Relaxed structures: P63/mmc C(0001) on P-4m2 AlInAs2(100) [zincblende (110)]

10 cells of C(0001) on 2 of AlInAs2(100), with [1-100] along [010]; the film is strained by −2.7% and −3.9% in the plane and −1.1% along its normal. The learned potential PET-MAD placed the film on the substrate, for up to three pairs of terminations. DFT then relaxed up to 6 Å on each side of the interface, with the rest of the substrate held and the rest of the film rigid, and the same atoms of each slab alone.

The interface (Al12As24C80In12), relaxed in r2SCAN+rVV10:
128
Lattice="4.1398 0 0 0 11.7964 0 0 0 51.2" pbc="T T F"
As 4.136 1.471 6.689
As 4.136 7.369 6.689
Al 2.066 2.555 7.431
Al 2.066 8.454 7.431
In 0.002 0.035 8.92
In 0.002 5.933 8.92
As 2.07 4.321 9.099
As 2.07 10.22 9.099
As 0 1.577 11.086
Al 2.07 2.933 11.141
As 0 7.475 11.086
Al 2.07 8.831 11.141
In 0 0 13.184
As 2.07 4.297 13.184
In 0 5.898 13.184
As 2.07 10.195 13.184
As 0 1.601 15.254
Al 2.07 2.949 15.254
As 0 7.499 15.254
Al 2.07 8.847 15.254
In 0 0 17.324
As 2.07 4.297 17.324
In 0 5.898 17.324
As 2.07 10.195 17.324
As 0 1.601 19.394
Al 2.07 2.949 19.394
As 0 7.499 19.394
Al 2.07 8.847 19.394
In 0 0 21.463
As 2.07 4.297 21.463
In 0 5.898 21.463
As 2.07 10.195 21.463
As 0 1.601 23.533
Al 2.07 2.949 23.533
As 0 7.499 23.533
Al 2.07 8.847 23.533
As 2.075 4.292 25.611
In 0.006 5.905 25.61
As 2.078 10.17 25.623
In 0.008 11.785 25.594
As 0.011 1.618 27.676
Al 2.081 2.981 27.73
As 0.011 7.498 27.728
Al 2.081 8.872 27.763
In 0.018 11.409 29.303
In 0.005 5.482 29.364
As 2.075 4.06 29.942
As 2.088 10.023 29.942
C 0.83 6.643 32.929
C 3.587 6.642 32.928
C 2.898 7.859 32.945
C 1.518 7.858 32.951
C 1.517 5.452 33.171
C 2.898 5.452 33.171
C 0.83 9.043 33.206
C 3.588 9.044 33.201
C 0.829 4.3 33.544
C 3.587 4.298 33.541
C 1.518 10.193 33.59
C 2.9 10.194 33.59
C 1.518 3.149 33.922
C 2.899 3.147 33.92
C 0.831 11.348 33.959
C 3.589 11.349 33.957
C 1.519 0.746 34.183
C 2.9 0.745 34.184
C 0.83 1.96 34.169
C 3.588 1.96 34.169
C 0.413 6.386 36.511
C 1.794 6.385 36.51
C 2.484 7.595 36.47
C 3.864 7.595 36.471
C 0.415 8.786 36.683
C 1.796 8.786 36.682
C 2.483 5.207 36.78
C 3.865 5.207 36.779
C 2.482 9.941 37.039
C 3.864 9.94 37.039
C 0.413 4.056 37.148
C 1.795 4.058 37.149
C 0.414 11.095 37.391
C 1.795 11.098 37.39
C 2.485 2.894 37.472
C 3.865 2.892 37.472
C 2.484 0.49 37.613
C 3.865 0.488 37.612
C 0.414 1.696 37.642
C 1.795 1.698 37.642
C 1.18 0.499 40.738
C 3.943 0.499 40.737
C 1.873 1.678 40.737
C 3.25 1.678 40.738
C 1.18 2.858 40.738
C 3.943 2.858 40.737
C 1.873 4.038 40.737
C 3.25 4.038 40.738
C 1.18 5.217 40.738
C 3.943 5.217 40.737
C 1.873 6.397 40.737
C 3.25 6.397 40.738
C 1.18 7.577 40.738
C 3.943 7.577 40.737
C 1.873 8.756 40.737
C 3.25 8.756 40.738
C 1.18 9.936 40.738
C 3.943 9.936 40.737
C 1.873 11.115 40.737
C 3.25 11.116 40.738
C 1.14 0.495 44.264
C 2.516 0.496 44.264
C 0.446 1.675 44.264
C 3.21 1.675 44.264
C 1.14 2.855 44.264
C 2.516 2.855 44.264
C 0.446 4.035 44.264
C 3.21 4.034 44.264
C 1.14 5.214 44.264
C 2.516 5.214 44.264
C 0.446 6.394 44.264
C 3.21 6.394 44.264
C 1.14 7.573 44.264
C 2.516 7.574 44.264
C 0.446 8.753 44.264
C 3.21 8.753 44.264
C 1.14 9.933 44.264
C 2.516 9.933 44.264
C 0.446 11.112 44.264
C 3.21 11.112 44.264

The strained slab of P63/mmc C(0001) alone (C80), relaxed in r2SCAN+rVV10:
80
Lattice="4.1398 0 0 0 11.7964 0 0 0 25.6" pbc="T T F"
C 0.919 6.517 7.292
C 3.676 6.516 7.291
C 1.608 7.732 7.289
C 2.988 7.732 7.291
C 1.607 5.326 7.53
C 2.988 5.326 7.534
C 0.92 8.923 7.528
C 3.678 8.922 7.527
C 0.92 4.174 7.913
C 3.678 4.174 7.913
C 1.611 10.073 7.907
C 2.992 10.073 7.911
C 1.607 3.024 8.299
C 2.988 3.024 8.298
C 0.922 11.223 8.295
C 3.679 11.224 8.298
C 1.608 0.618 8.543
C 2.989 0.618 8.542
C 0.919 1.834 8.544
C 3.677 1.835 8.546
C 0.441 6.405 10.835
C 1.821 6.405 10.837
C 2.511 7.617 10.807
C 3.892 7.618 10.807
C 0.444 8.808 11.034
C 1.825 8.808 11.034
C 2.509 5.222 11.105
C 3.892 5.224 11.1
C 2.513 9.958 11.405
C 3.895 9.962 11.403
C 0.438 4.075 11.482
C 1.82 4.073 11.487
C 2.51 2.913 11.83
C 3.891 2.915 11.829
C 0.444 11.117 11.767
C 1.825 11.11 11.773
C 2.512 0.505 12.004
C 3.895 0.509 11.999
C 0.44 1.721 12.02
C 1.821 1.716 12.019
C 1.138 0.445 15.183
C 3.902 0.445 15.182
C 1.832 1.625 15.182
C 3.208 1.625 15.183
C 1.138 2.804 15.183
C 3.902 2.804 15.182
C 1.832 3.984 15.182
C 3.208 3.984 15.183
C 1.138 5.164 15.183
C 3.902 5.164 15.182
C 1.832 6.343 15.182
C 3.208 6.343 15.183
C 1.138 7.523 15.183
C 3.902 7.523 15.182
C 1.832 8.703 15.182
C 3.208 8.703 15.183
C 1.138 9.882 15.183
C 3.902 9.882 15.182
C 1.832 11.062 15.182
C 3.208 11.062 15.183
C 1.098 0.442 18.71
C 2.474 0.442 18.709
C 0.405 1.622 18.709
C 3.168 1.621 18.71
C 1.098 2.801 18.71
C 2.474 2.801 18.709
C 0.405 3.981 18.709
C 3.168 3.981 18.71
C 1.098 5.16 18.71
C 2.474 5.161 18.709
C 0.405 6.34 18.709
C 3.168 6.34 18.71
C 1.098 7.52 18.71
C 2.474 7.52 18.709
C 0.405 8.7 18.709
C 3.168 8.699 18.71
C 1.098 9.879 18.71
C 2.474 9.879 18.709
C 0.405 11.059 18.709
C 3.168 11.059 18.71

The interface (Al12As24C80In12), relaxed in r2SCAN+rVV10:
128
Lattice="4.1398 0 0 0 11.7964 0 0 0 51.2" pbc="T T F"
As 2.068 4.077 6.662
As 2.068 9.975 6.662
In 4.138 5.458 7.316
In 4.138 11.357 7.316
Al 2.072 2.947 8.844
Al 2.072 8.846 8.844
As 0.001 1.599 8.908
As 0.001 7.498 8.908
As 2.074 4.267 10.965
In 0.004 5.884 11.004
As 2.074 10.165 10.965
In 0.004 11.782 11.004
As 0 1.601 13.049
Al 2.07 2.949 13.049
As 0 7.499 13.049
Al 2.07 8.847 13.049
In 0 0 15.119
As 2.07 4.297 15.119
In 0 5.898 15.119
As 2.07 10.195 15.119
As 0 1.601 17.189
Al 2.07 2.949 17.189
As 0 7.499 17.189
Al 2.07 8.847 17.189
In 0 0 19.259
As 2.07 4.297 19.259
In 0 5.898 19.259
As 2.07 10.195 19.259
As 0 1.601 21.329
Al 2.07 2.949 21.329
As 0 7.499 21.329
Al 2.07 8.847 21.329
In 0 0 23.399
As 2.07 4.297 23.399
In 0 5.898 23.399
As 2.07 10.195 23.399
Al 2.07 8.832 25.447
As 4.139 1.574 25.514
Al 2.069 2.942 25.455
As 0 7.461 25.519
As 2.071 4.311 27.529
As 2.068 10.233 27.492
In 4.138 0.043 27.687
In 0.001 5.927 27.699
Al 2.068 2.534 29.205
Al 2.071 8.459 29.154
As 0.002 7.384 29.924
As 4.138 1.435 29.954
C 1.544 4.292 32.949
C 2.926 4.29 32.953
C 0.851 5.501 33.024
C 3.611 5.504 33.028
C 0.859 3.09 33.138
C 3.619 3.093 33.14
C 1.538 6.68 33.31
C 2.922 6.683 33.312
C 1.547 1.933 33.496
C 2.929 1.935 33.495
C 0.854 7.832 33.697
C 3.611 7.832 33.699
C 0.857 0.788 33.89
C 3.615 0.788 33.89
C 1.541 8.993 34.051
C 2.924 8.993 34.052
C 0.854 10.193 34.24
C 3.613 10.192 34.24
C 1.544 11.406 34.178
C 2.925 11.406 34.175
C 0.624 4.623 36.473
C 2.004 4.625 36.472
C 2.694 3.423 36.603
C 4.074 3.42 36.601
C 2.694 5.83 36.606
C 4.076 5.828 36.605
C 0.626 2.257 36.923
C 2.007 2.257 36.924
C 0.623 6.994 36.925
C 2.003 6.995 36.926
C 2.697 1.109 37.296
C 4.078 1.108 37.294
C 2.694 8.143 37.294
C 4.077 8.146 37.291
C 0.628 9.322 37.569
C 2.009 9.321 37.573
C 0.628 11.729 37.571
C 2.009 11.731 37.575
C 2.697 10.526 37.67
C 4.078 10.525 37.672
C 1.235 1.093 40.75
C 2.611 1.093 40.75
C 0.542 2.273 40.75
C 3.305 2.273 40.75
C 1.235 3.452 40.75
C 2.611 3.453 40.75
C 0.542 4.632 40.75
C 3.305 4.632 40.75
C 1.235 5.812 40.75
C 2.611 5.812 40.75
C 0.542 6.991 40.75
C 3.305 6.991 40.75
C 1.235 8.171 40.75
C 2.611 8.171 40.75
C 0.542 9.351 40.75
C 3.305 9.351 40.75
C 1.235 10.53 40.75
C 2.611 10.53 40.75
C 0.542 11.71 40.75
C 3.305 11.71 40.75
C 2.571 1.09 44.277
C 3.948 1.09 44.276
C 0.502 2.27 44.277
C 1.878 2.27 44.276
C 2.571 3.449 44.277
C 3.948 3.449 44.276
C 0.502 4.629 44.277
C 1.878 4.629 44.276
C 2.571 5.809 44.277
C 3.948 5.809 44.276
C 0.502 6.988 44.277
C 1.878 6.988 44.276
C 2.571 8.168 44.277
C 3.948 8.168 44.276
C 0.502 9.347 44.277
C 1.878 9.348 44.276
C 2.571 10.527 44.277
C 3.948 10.527 44.276
C 0.502 11.707 44.277
C 1.878 11.707 44.276
